Relaxed structures from a DFT study of these cases:
- tetrakis(dimethylamido)hafnium adsorbed on a full inhibitor layer of trimethylamine (bound by NMe3 → C3H8N* + ½ H2; 3.2 per nm²) on bare Ru(0001)
- the reaction Hf(NMe2)4 → C8H23HfN4* + H* (by C-H scission; Hf(NMe2)4 = tetrakis(dimethylamido)hafnium) at a full inhibitor layer of trimethylamine (bound by NMe3 → C3H8N* + ½ H2; 3.2 per nm²) on bare Ru(0001)
- the reaction [C3H8N]* + Hf(NMe2)4 → NMe2* + [C3H8N]Hf(NMe2)3* (Hf(NMe2)4 = tetrakis(dimethylamido)hafnium) at a full inhibitor layer of trimethylamine (bound by NMe3 → C3H8N* + ½ H2; 3.2 per nm²) on bare Ru(0001)
- tetrakis(dimethylamido)hafnium adsorbed on a full inhibitor layer of trimethylamine (bound by NMe3 → C3H8N* + ½ H2; 3.2 per nm²), less one molecule per cell, on bare Ru(0001)
- the reaction Hf(NMe2)4 → Hf(NMe2)3* + NMe2* (Hf(NMe2)4 = tetrakis(dimethylamido)hafnium) at a full inhibitor layer of trimethylamine (bound by NMe3 → C3H8N* + ½ H2; 3.2 per nm²), less one molecule per cell, on bare Ru(0001)
- the reaction Hf(NMe2)4 → C8H23HfN4* + H* (by C-H scission; Hf(NMe2)4 = tetrakis(dimethylamido)hafnium) at a full inhibitor layer of trimethylamine (bound by NMe3 → C3H8N* + ½ H2; 3.2 per nm²), less one molecule per cell, on bare Ru(0001)
- the reaction [C3H8N]* + Hf(NMe2)4 → NMe2* + [C3H8N]Hf(NMe2)3* (Hf(NMe2)4 = tetrakis(dimethylamido)hafnium) at a full inhibitor layer of trimethylamine (bound by NMe3 → C3H8N* + ½ H2; 3.2 per nm²), less one molecule per cell, on bare Ru(0001)

They can include metastable forms and reference structures, such as a clean host or a free molecule. Learned potentials proposed many of the starting structures, and made any amorphous part.

A slab (C23H64HfN9Ru100), relaxed in r2SCAN+rVV10 with the first 50 atoms held:
197
Lattice="13.485 0 0 -6.7425 11.6784 0 0 0 30" pbc="T T F"
Ru 0 1.557 6
Ru 2.697 1.557 6
Ru 5.394 1.557 6
Ru 8.091 1.557 6
Ru 10.788 1.557 6
Ru -1.349 3.893 6
Ru 1.348 3.893 6
Ru 4.045 3.893 6
Ru 6.742 3.893 6
Ru 9.439 3.893 6
Ru -2.697 6.229 6
Ru 0 6.229 6
Ru 2.697 6.229 6
Ru 5.394 6.229 6
Ru 8.091 6.229 6
Ru -4.046 8.564 6
Ru -1.349 8.564 6
Ru 1.348 8.564 6
Ru 4.045 8.564 6
Ru 6.742 8.564 6
Ru -5.394 10.9 6
Ru -2.697 10.9 6
Ru 0 10.9 6
Ru 2.697 10.9 6
Ru 5.394 10.9 6
Ru 1.348 0.779 8.126
Ru 4.045 0.779 8.126
Ru 6.742 0.779 8.126
Ru 9.439 0.779 8.126
Ru 12.136 0.779 8.126
Ru 0 3.114 8.126
Ru 2.697 3.114 8.126
Ru 5.394 3.114 8.126
Ru 8.091 3.114 8.126
Ru 10.788 3.114 8.126
Ru -1.349 5.45 8.126
Ru 1.348 5.45 8.126
Ru 4.045 5.45 8.126
Ru 6.742 5.45 8.126
Ru 9.439 5.45 8.126
Ru -2.697 7.786 8.126
Ru 0 7.786 8.126
Ru 2.697 7.786 8.126
Ru 5.394 7.786 8.126
Ru 8.091 7.786 8.126
Ru -4.046 10.121 8.126
Ru -1.349 10.121 8.126
Ru 1.348 10.121 8.126
Ru 4.045 10.121 8.126
Ru 6.742 10.121 8.126
Ru 0.016 1.555 10.233
Ru 2.699 1.559 10.227
Ru 5.399 1.556 10.237
Ru 8.099 1.567 10.246
Ru 1.351 3.883 10.247
Ru 4.047 3.883 10.242
Ru 9.443 3.892 10.245
Ru -2.695 6.234 10.238
Ru 5.381 6.242 10.247
Ru 8.101 6.221 10.247
Ru -1.339 8.566 10.23
Ru 1.337 8.573 10.236
Ru 4.051 8.577 10.234
Ru -5.4 10.895 10.249
Ru -0.003 10.909 10.249
Ru 2.693 10.91 10.244
Ru 10.782 1.551 10.264
Ru -1.348 3.884 10.251
Ru 6.759 3.893 10.251
Ru -0.002 6.234 10.257
Ru 2.702 6.224 10.255
Ru -4.037 8.561 10.253
Ru 6.721 8.556 10.297
Ru -2.7 10.892 10.255
Ru 5.388 10.881 10.251
Ru 4.04 0.74 12.27
Ru 1.292 0.773 12.333
Ru 6.751 0.786 12.316
Ru 12.175 0.809 12.306
Ru 5.352 3.147 12.304
Ru 8.077 3.07 12.342
Ru 10.82 3.108 12.27
Ru -0.008 3.153 12.283
Ru -1.318 5.418 12.276
Ru 1.336 5.421 12.275
Ru 4.01 5.408 12.302
Ru 6.73 5.463 12.288
Ru -2.746 7.793 12.34
Ru -0.022 7.778 12.347
Ru 2.662 7.792 12.286
Ru 8.139 7.799 12.275
Ru -4.008 10.144 12.281
Ru -1.383 10.13 12.281
Ru 1.363 10.063 12.331
Ru 4.043 10.133 12.295
Ru 9.445 0.759 12.365
Ru 2.684 3.082 12.355
Ru 9.492 5.41 12.35
Ru 6.763 10.122 12.385
Ru 5.404 7.715 12.468
H 5.25 9.251 13.344
H 6.422 5.856 14.132
H 2.407 8.075 14.1
C 1.632 8.926 14.106
C 0.225 0.501 14.159
H 12.61 0.823 14.194
H 6.923 1.285 14.222
C 7.782 2.04 14.169
C 4.595 3.777 14.189
C -3.677 7.344 14.205
H 4.336 4.867 14.274
H 8.742 7.643 14.305
H 4.359 1.195 14.441
H -1.525 6.021 14.41
C 6.125 6.974 14.358
N 8.995 1.269 14.548
N 3.339 3.048 14.501
H 10.18 2.992 14.501
N 9.863 5.892 14.516
H 7.099 7.435 14.535
N 0.389 8.235 14.539
H -0.727 10.027 14.582
H -4.427 10.583 14.577
N 6.954 10.756 14.573
H 1.286 6.395 14.94
H 2.053 9.503 14.944
H 0.629 1.142 14.963
H 7.492 2.74 14.975
H 5.343 3.643 14.99
H 2.2 4.723 14.981
H 3.53 6.457 14.976
H -3.197 7.927 15.012
H 4.906 10.744 15.009
C 3.652 1.743 15.086
H 7.894 5.383 15.059
C -2.301 5.592 15.065
H 1.148 11.275 15.102
H 2.743 1.162 15.207
C 10.002 2.132 15.158
H -2.14 4.521 15.163
C -0.509 9.165 15.227
C -5.283 10.381 15.237
H 10.932 1.582 15.298
C 2.471 3.774 15.437
C 8.663 0.229 15.524
C 8.869 5.479 15.523
C 0.714 7.151 15.475
H 3.739 8.14 15.459
H -1.44 8.659 15.477
H -5.308 9.322 15.49
C 5.846 10.473 15.496
H 1.556 3.203 15.602
N 5.485 6.965 15.644
C 4.045 7.112 15.684
H 5.823 9.405 15.725
H 2.807 11.31 15.746
H 9.151 4.512 15.933
H -0.192 6.701 15.869
H 4.145 1.876 16.062
H 9.644 2.498 16.134
H -2.203 6.071 16.053
H -0.035 9.529 16.153
H -5.153 10.964 16.163
H 8.828 6.219 16.331
H 1.304 7.55 16.314
H 2.991 3.945 16.393
H 5.971 11.053 16.422
H 8.298 0.694 16.454
H 3.643 6.858 16.687
H 6.625 4.27 16.928
H 3.446 9.228 17.236
H 5.311 3.234 17.497
Hf 5.831 6.972 17.672
C 6.055 3.979 17.819
H -4.319 8.848 17.77
H 7.496 9.405 17.962
N 7.758 7.339 18.262
C 8.24 8.702 18.35
C 3.698 9.314 18.294
N 5.44 5.132 18.44
H 9.686 6.471 18.405
H 6.75 3.469 18.506
H 4.011 10.353 18.479
N 4.738 8.382 18.661
H 8.337 5.391 18.795
C 8.691 6.421 18.876
H 2.776 9.149 18.873
H 3.866 4.07 19.368
H -5.026 8.988 19.39
C 4.676 4.774 19.613
H 8.833 6.647 19.945
H 4.222 5.66 20.062
C 5.114 8.542 20.056
H 5.912 7.843 20.33
H 5.48 9.559 20.266
H 5.304 4.289 20.377
H 4.264 8.353 20.728

A slab (C15H40N5Ru100), relaxed in r2SCAN+rVV10 with the first 50 atoms held:
160
Lattice="13.485 0 0 -6.7425 11.6784 0 0 0 25" pbc="T T F"
Ru 0 1.557 6
Ru 2.697 1.557 6
Ru 5.394 1.557 6
Ru 8.091 1.557 6
Ru 10.788 1.557 6
Ru -1.349 3.893 6
Ru 1.348 3.893 6
Ru 4.045 3.893 6
Ru 6.742 3.893 6
Ru 9.439 3.893 6
Ru -2.697 6.229 6
Ru 0 6.229 6
Ru 2.697 6.229 6
Ru 5.394 6.229 6
Ru 8.091 6.229 6
Ru -4.046 8.564 6
Ru -1.349 8.564 6
Ru 1.348 8.564 6
Ru 4.045 8.564 6
Ru 6.742 8.564 6
Ru -5.394 10.9 6
Ru -2.697 10.9 6
Ru 0 10.9 6
Ru 2.697 10.9 6
Ru 5.394 10.9 6
Ru 1.348 0.779 8.126
Ru 4.045 0.779 8.126
Ru 6.742 0.779 8.126
Ru 9.439 0.779 8.126
Ru 12.136 0.779 8.126
Ru 0 3.114 8.126
Ru 2.697 3.114 8.126
Ru 5.394 3.114 8.126
Ru 8.091 3.114 8.126
Ru 10.788 3.114 8.126
Ru -1.349 5.45 8.126
Ru 1.348 5.45 8.126
Ru 4.045 5.45 8.126
Ru 6.742 5.45 8.126
Ru 9.439 5.45 8.126
Ru -2.697 7.786 8.126
Ru 0 7.786 8.126
Ru 2.697 7.786 8.126
Ru 5.394 7.786 8.126
Ru 8.091 7.786 8.126
Ru -4.046 10.121 8.126
Ru -1.349 10.121 8.126
Ru 1.348 10.121 8.126
Ru 4.045 10.121 8.126
Ru 6.742 10.121 8.126
Ru 0.013 1.555 10.24
Ru 2.694 1.562 10.232
Ru 5.395 1.555 10.238
Ru 8.097 1.562 10.241
Ru 4.043 3.885 10.244
Ru 6.748 3.892 10.228
Ru 9.439 3.892 10.246
Ru -2.699 6.236 10.243
Ru 8.091 6.219 10.243
Ru -4.04 8.562 10.243
Ru -1.344 8.563 10.238
Ru 1.34 8.572 10.244
Ru 4.053 8.564 10.25
Ru -5.398 10.899 10.247
Ru 5.392 10.891 10.242
Ru 10.776 1.555 10.263
Ru -1.352 3.888 10.255
Ru 1.35 3.882 10.256
Ru -0.007 6.238 10.261
Ru 2.697 6.224 10.265
Ru 5.39 6.234 10.251
Ru 6.725 8.559 10.267
Ru -2.701 10.893 10.259
Ru -0.001 10.902 10.256
Ru 2.692 10.903 10.256
Ru 4.032 0.739 12.274
Ru 6.742 0.785 12.317
Ru 12.162 0.804 12.301
Ru 8.052 3.082 12.333
Ru 10.816 3.123 12.277
Ru -0.019 3.16 12.293
Ru 5.349 3.165 12.31
Ru -1.326 5.422 12.285
Ru 1.322 5.424 12.28
Ru 4.054 5.428 12.331
Ru 9.445 5.42 12.346
Ru 6.744 5.463 12.271
Ru 2.69 7.797 12.318
Ru 5.378 7.766 12.301
Ru 8.094 7.786 12.299
Ru -1.39 10.13 12.288
Ru 4.061 10.118 12.277
Ru 6.73 10.101 12.343
Ru -4.009 10.153 12.283
Ru 1.281 0.764 12.358
Ru 9.436 0.769 12.37
Ru 2.678 3.088 12.363
Ru -2.778 7.788 12.357
Ru -0.033 7.774 12.356
Ru 1.37 10.053 12.354
C 0.116 0.422 14.141
C 7.737 2.025 14.145
C -3.947 7.423 14.127
C 1.679 8.88 14.133
H 12.514 0.79 14.192
H 6.898 1.237 14.193
C 4.582 3.862 14.179
H 8.431 7.734 14.174
H 2.496 8.051 14.165
H 4.3 4.96 14.275
H 4.382 1.257 14.449
N 8.966 1.29 14.541
H 10.136 3.028 14.476
N 3.345 3.101 14.503
N 9.536 5.989 14.516
N 0.424 8.176 14.514
N 6.803 10.66 14.509
H -1.865 5.972 14.617
H -0.686 9.965 14.614
H -4.592 10.49 14.688
H 4.72 10.612 14.734
H 7.46 5.887 14.825
H 1.343 6.341 14.836
H -3.545 8.047 14.943
H 0.549 1.022 14.961
H 7.405 2.699 14.956
H 5.338 3.755 14.978
H 2.256 4.794 15.025
H 2.052 9.475 14.979
C 3.682 1.806 15.099
H 1.16 11.266 15.091
H 2.78 1.217 15.24
C 9.935 2.192 15.159
C -2.718 5.69 15.246
C -0.495 9.072 15.222
C -5.495 10.289 15.28
C 5.612 10.313 15.296
H 10.863 1.661 15.368
C 2.465 3.812 15.438
C 8.384 5.646 15.361
C 0.712 7.034 15.39
H -1.436 8.555 15.402
H 5.578 9.233 15.446
C 8.654 0.243 15.519
H 1.523 3.269 15.539
H -2.651 4.632 15.484
H 7.946 9.232 15.534
H 8.394 4.579 15.578
H -0.208 6.528 15.673
H 2.811 11.349 15.75
H 4.188 1.96 16.066
H 9.526 2.6 16.098
H -2.685 6.277 16.179
H -0.054 9.384 16.182
H -5.451 10.881 16.207
H 8.422 6.215 16.302
H 1.238 7.375 16.294
H 5.628 10.831 16.268
H 8.269 0.7 16.443
H 2.951 3.914 16.419

A slab (C23H64HfN9Ru100), relaxed in r2SCAN+rVV10 with the first 50 atoms held:
197
Lattice="13.485 0 0 -6.7425 11.6784 0 0 0 30" pbc="T T F"
Ru 0 1.557 6
Ru 2.697 1.557 6
Ru 5.394 1.557 6
Ru 8.091 1.557 6
Ru 10.788 1.557 6
Ru -1.349 3.893 6
Ru 1.348 3.893 6
Ru 4.045 3.893 6
Ru 6.742 3.893 6
Ru 9.439 3.893 6
Ru -2.697 6.229 6
Ru 0 6.229 6
Ru 2.697 6.229 6
Ru 5.394 6.229 6
Ru 8.091 6.229 6
Ru -4.046 8.564 6
Ru -1.349 8.564 6
Ru 1.348 8.564 6
Ru 4.045 8.564 6
Ru 6.742 8.564 6
Ru -5.394 10.9 6
Ru -2.697 10.9 6
Ru 0 10.9 6
Ru 2.697 10.9 6
Ru 5.394 10.9 6
Ru 1.348 0.779 8.126
Ru 4.045 0.779 8.126
Ru 6.742 0.779 8.126
Ru 9.439 0.779 8.126
Ru 12.136 0.779 8.126
Ru 0 3.114 8.126
Ru 2.697 3.114 8.126
Ru 5.394 3.114 8.126
Ru 8.091 3.114 8.126
Ru 10.788 3.114 8.126
Ru -1.349 5.45 8.126
Ru 1.348 5.45 8.126
Ru 4.045 5.45 8.126
Ru 6.742 5.45 8.126
Ru 9.439 5.45 8.126
Ru -2.697 7.786 8.126
Ru 0 7.786 8.126
Ru 2.697 7.786 8.126
Ru 5.394 7.786 8.126
Ru 8.091 7.786 8.126
Ru -4.046 10.121 8.126
Ru -1.349 10.121 8.126
Ru 1.348 10.121 8.126
Ru 4.045 10.121 8.126
Ru 6.742 10.121 8.126
Ru 5.405 1.549 10.231
Ru 8.087 1.543 10.236
Ru 0.004 1.553 10.241
Ru 4.047 3.889 10.24
Ru 6.743 3.899 10.231
Ru 9.451 3.886 10.25
Ru -2.692 6.223 10.228
Ru 8.093 6.232 10.247
Ru -4.065 8.57 10.242
Ru 1.34 8.566 10.246
Ru 6.739 8.568 10.249
Ru -5.393 10.904 10.233
Ru -0.001 10.908 10.236
Ru 5.4 10.903 10.239
Ru 10.788 1.545 10.267
Ru 2.692 1.572 10.253
Ru -1.349 3.887 10.254
Ru 1.351 3.89 10.255
Ru -0.005 6.225 10.254
Ru 2.707 6.228 10.264
Ru 5.398 6.251 10.271
Ru -1.34 8.569 10.253
Ru 4.052 8.559 10.261
Ru -2.696 10.894 10.258
Ru 2.681 10.906 10.263
Ru 4.05 0.746 12.276
Ru 1.34 0.784 12.29
Ru 12.165 0.786 12.298
Ru -0.008 3.108 12.305
Ru 8.068 3.12 12.282
Ru 10.844 3.096 12.285
Ru 5.359 3.164 12.306
Ru -1.316 5.409 12.28
Ru 1.322 5.427 12.28
Ru 4.06 5.436 12.321
Ru 9.476 5.417 12.326
Ru 6.762 5.475 12.268
Ru -2.725 7.826 12.283
Ru -0.041 7.767 12.34
Ru 2.662 7.786 12.313
Ru 6.756 10.124 12.341
Ru -4.029 10.173 12.288
Ru -1.368 10.164 12.286
Ru 4.054 10.158 12.263
Ru 6.765 0.832 12.38
Ru 9.45 0.756 12.383
Ru 2.687 3.108 12.365
Ru 8.166 7.735 12.358
Ru 5.417 7.842 12.409
Ru 1.342 10.055 12.356
C 7.616 1.819 14.114
H 7.835 2.956 14.129
C -4.139 7.338 14.138
H 2.298 7.965 14.136
C 1.522 8.827 14.118
C 4.639 3.893 14.167
H 4.422 5.011 14.238
H -3.078 7.775 14.172
C 6.6 9.7 14.4
N 8.873 1.15 14.538
H 4.313 1.34 14.545
N 3.357 3.219 14.497
N 9.527 5.896 14.488
N 0.266 8.144 14.52
H 3.948 9.902 14.496
H 10.102 2.857 14.591
H -1.877 6.047 14.614
N 5.61 8.6 14.58
H -0.827 9.953 14.601
H 7.501 5.367 14.725
H 7.56 9.39 14.813
H 6.86 1.784 14.916
H 1.069 6.248 14.864
H 6.259 10.587 14.947
H 5.381 3.766 14.978
H 2.478 5.041 14.958
H 8.912 7.893 14.986
H 1.899 9.397 14.974
H 1.011 11.149 14.994
C 3.592 1.922 15.137
H 7.029 7.204 15.113
H 2.655 1.371 15.197
C 9.834 2.01 15.234
C -2.708 5.682 15.225
C -0.625 9.071 15.224
C 4.404 9.162 15.174
C 8.435 5.347 15.293
H 10.735 1.432 15.442
H 1.503 3.632 15.403
C 2.514 4.038 15.376
H -2.553 4.62 15.414
C 0.558 7.025 15.427
H 3.695 8.364 15.376
C 8.525 0.073 15.46
H 8.663 4.314 15.537
C 6.098 7.578 15.505
H -1.568 8.576 15.456
H 5.379 6.757 15.563
H 2.663 11.153 15.683
H 0.435 0.643 15.794
H -0.692 1.984 15.816
H -0.362 6.615 15.835
H -4.061 10.107 16.001
H 4.013 2.07 16.145
H 4.662 9.669 16.114
H 9.408 2.379 16.181
H 8.32 5.914 16.228
H -2.734 6.229 16.181
H -0.15 9.405 16.16
H 1.191 7.373 16.258
H 8.142 0.502 16.399
C 0.026 1.428 16.438
H 2.94 4.076 16.391
H 6.258 8.011 16.503
H 0.841 2.124 16.687
H -4.478 11.586 16.868
C -4.194 10.539 17.007
H 8.89 7.879 17.238
H -3.21 10.53 17.502
N 12.901 0.882 17.633
H 2.954 9.661 17.707
H 11.42 2.376 17.839
N -5.185 9.835 17.796
C -4.749 8.502 18.134
H 3.585 11.265 18.116
H 4.329 7.664 18.263
C 12.243 1.914 18.406
C 3.543 10.226 18.451
Hf 6.609 10.756 18.469
N 4.874 9.681 18.604
H -0.549 2.721 18.691
H -3.795 8.519 18.685
H 8.002 7.994 18.766
C 4.825 8.297 19.017
H 5.831 7.894 19.169
H 11.82 1.505 19.329
H 2.977 10.189 19.395
H 4.274 8.172 19.962
H -4.385 11.089 20.211
N 7.014 11.084 20.44
H 5.004 11.103 21.047
C -5.139 11.236 20.987
H 1.755 0.557 21.422
C 6.003 11.264 21.459
H -4.945 10.504 21.787
H 12.775 0.597 21.894
H 6.137 10.554 22.29

A slab (C23H64HfN9Ru100), relaxed in r2SCAN+rVV10 with the first 50 atoms held:
197
Lattice="13.485 0 0 -6.7425 11.6784 0 0 0 30" pbc="T T F"
Ru 0 1.557 6
Ru 2.697 1.557 6
Ru 5.394 1.557 6
Ru 8.091 1.557 6
Ru 10.788 1.557 6
Ru -1.349 3.893 6
Ru 1.348 3.893 6
Ru 4.045 3.893 6
Ru 6.742 3.893 6
Ru 9.439 3.893 6
Ru -2.697 6.229 6
Ru 0 6.229 6
Ru 2.697 6.229 6
Ru 5.394 6.229 6
Ru 8.091 6.229 6
Ru -4.046 8.564 6
Ru -1.349 8.564 6
Ru 1.348 8.564 6
Ru 4.045 8.564 6
Ru 6.742 8.564 6
Ru -5.394 10.9 6
Ru -2.697 10.9 6
Ru 0 10.9 6
Ru 2.697 10.9 6
Ru 5.394 10.9 6
Ru 1.348 0.779 8.126
Ru 4.045 0.779 8.126
Ru 6.742 0.779 8.126
Ru 9.439 0.779 8.126
Ru 12.136 0.779 8.126
Ru 0 3.114 8.126
Ru 2.697 3.114 8.126
Ru 5.394 3.114 8.126
Ru 8.091 3.114 8.126
Ru 10.788 3.114 8.126
Ru -1.349 5.45 8.126
Ru 1.348 5.45 8.126
Ru 4.045 5.45 8.126
Ru 6.742 5.45 8.126
Ru 9.439 5.45 8.126
Ru -2.697 7.786 8.126
Ru 0 7.786 8.126
Ru 2.697 7.786 8.126
Ru 5.394 7.786 8.126
Ru 8.091 7.786 8.126
Ru -4.046 10.121 8.126
Ru -1.349 10.121 8.126
Ru 1.348 10.121 8.126
Ru 4.045 10.121 8.126
Ru 6.742 10.121 8.126
Ru 0.007 1.549 10.243
Ru 2.699 1.562 10.232
Ru 5.398 1.554 10.23
Ru 8.102 1.56 10.239
Ru -1.36 3.896 10.235
Ru 4.045 3.884 10.238
Ru 6.752 3.893 10.222
Ru 9.445 3.889 10.23
Ru -2.707 6.23 10.235
Ru 0.003 6.218 10.232
Ru -4.063 8.571 10.249
Ru 10.775 1.549 10.256
Ru 1.358 3.893 10.264
Ru 2.686 6.22 10.268
Ru 5.39 6.239 10.253
Ru 8.089 6.242 10.255
Ru 1.36 8.55 10.262
Ru -1.357 8.563 10.261
Ru 4.046 8.55 10.264
Ru 6.743 8.565 10.284
Ru -5.398 10.896 10.255
Ru -2.704 10.9 10.252
Ru -0.001 10.903 10.265
Ru 2.701 10.903 10.256
Ru 5.389 10.886 10.277
Ru 4.024 0.742 12.276
Ru 1.298 0.782 12.339
Ru 6.737 0.798 12.314
Ru 12.162 0.798 12.307
Ru -0.018 3.119 12.253
Ru 8.069 3.073 12.328
Ru 10.792 3.13 12.266
Ru 5.365 3.176 12.292
Ru 4.048 5.432 12.309
Ru 9.447 5.4 12.273
Ru -1.33 5.455 12.333
Ru 6.761 5.469 12.268
Ru -2.699 7.82 12.278
Ru -0.021 7.818 12.282
Ru 5.415 7.765 12.307
Ru -4.006 10.139 12.289
Ru -1.36 10.13 12.295
Ru 1.306 10.104 12.282
Ru 4.051 10.089 12.315
Ru 9.435 0.786 12.374
Ru 2.706 3.087 12.364
Ru 1.254 5.466 12.369
Ru 8.139 7.746 12.425
Ru 2.717 7.83 12.365
Ru 6.762 10.105 12.381
C 0.137 0.626 14.118
H 12.504 0.941 14.138
C 4.651 3.925 14.136
N -0.18 5.508 14.099
H 6.882 1.282 14.202
C 7.748 2.034 14.155
H 4.333 5.02 14.203
H 8.622 4.867 14.331
H -0.051 7.651 14.346
C 2.673 8.709 14.314
H 4.478 1.321 14.423
H 1.738 9.295 14.403
H 3.496 9.493 14.366
N 8.95 1.25 14.547
N 3.444 3.162 14.527
H -0.219 3.426 14.53
H -3.374 7.567 14.484
C 8.993 7.62 14.483
H 10.194 2.944 14.576
H 6.655 6.237 14.676
N 6.892 10.939 14.687
H 4.467 6.991 14.837
H -2.252 9.727 14.833
H -4.498 10.799 14.811
H 0.515 1.348 14.868
H 5.418 3.88 14.935
C -0.227 6.713 14.912
H -4.793 8.607 14.852
H 7.447 2.722 14.969
C -0.436 4.394 15.007
H 4.833 10.874 15.019
H 1.096 11.213 14.991
C 3.823 1.877 15.113
H 2.3 4.827 15.096
H 10.159 5.321 15.145
C 9.935 2.095 15.222
H 2.932 1.291 15.322
H -1.489 4.374 15.324
C 9.075 5.283 15.261
H 10.835 1.518 15.431
H -1.212 6.831 15.398
C 8.591 0.165 15.466
C 2.653 3.887 15.525
N 8.545 6.618 15.516
N 2.713 7.866 15.5
C -5.375 10.784 15.47
C 7.087 6.571 15.635
C 5.755 10.731 15.583
H 0.556 6.685 15.681
H 2.729 11.243 15.693
H 1.805 3.27 15.816
C 4.011 7.311 15.778
H 6.707 7.569 15.845
H -0.77 9.82 15.789
C -1.856 9.991 15.82
H 0.179 4.476 15.912
H 4.393 2.041 16.044
H 5.774 9.715 15.977
H -5.426 9.858 16.042
H -2.012 11.069 15.965
H 8.812 4.619 16.085
H 9.518 2.475 16.169
H -5.288 11.607 16.199
H 4.676 8.054 16.253
H 8.182 0.583 16.4
H 3.269 4.087 16.415
H 6.804 5.884 16.437
H 5.787 11.445 16.425
H 3.932 6.455 16.457
H 1.17 8.885 16.483
C 2.169 8.492 16.689
N -2.487 9.22 16.864
Hf -3.816 7.731 17.065
H 2.797 9.325 17.06
H 2.09 7.751 17.491
H -0.909 5.309 17.908
H -0.867 7.073 17.88
N -2.796 6.248 18.007
H 10.421 4.154 18.112
C -1.996 9.59 18.183
H 8.947 5.102 18.332
C -1.38 6.215 18.315
N 8.208 8.436 18.291
H -0.911 9.436 18.268
H -4.653 10.442 18.348
H -2.205 10.645 18.408
C 10.02 5.083 18.547
H 7.09 10.212 18.538
H 7.332 6.537 18.57
H 6.194 7.883 18.634
C -5.41 9.792 18.787
C 7.216 7.572 18.9
H -2.471 8.987 18.971
H -1.203 6.217 19.401
H 10.133 5.014 19.639
H -5.304 9.831 19.882
H 7.291 7.578 19.997
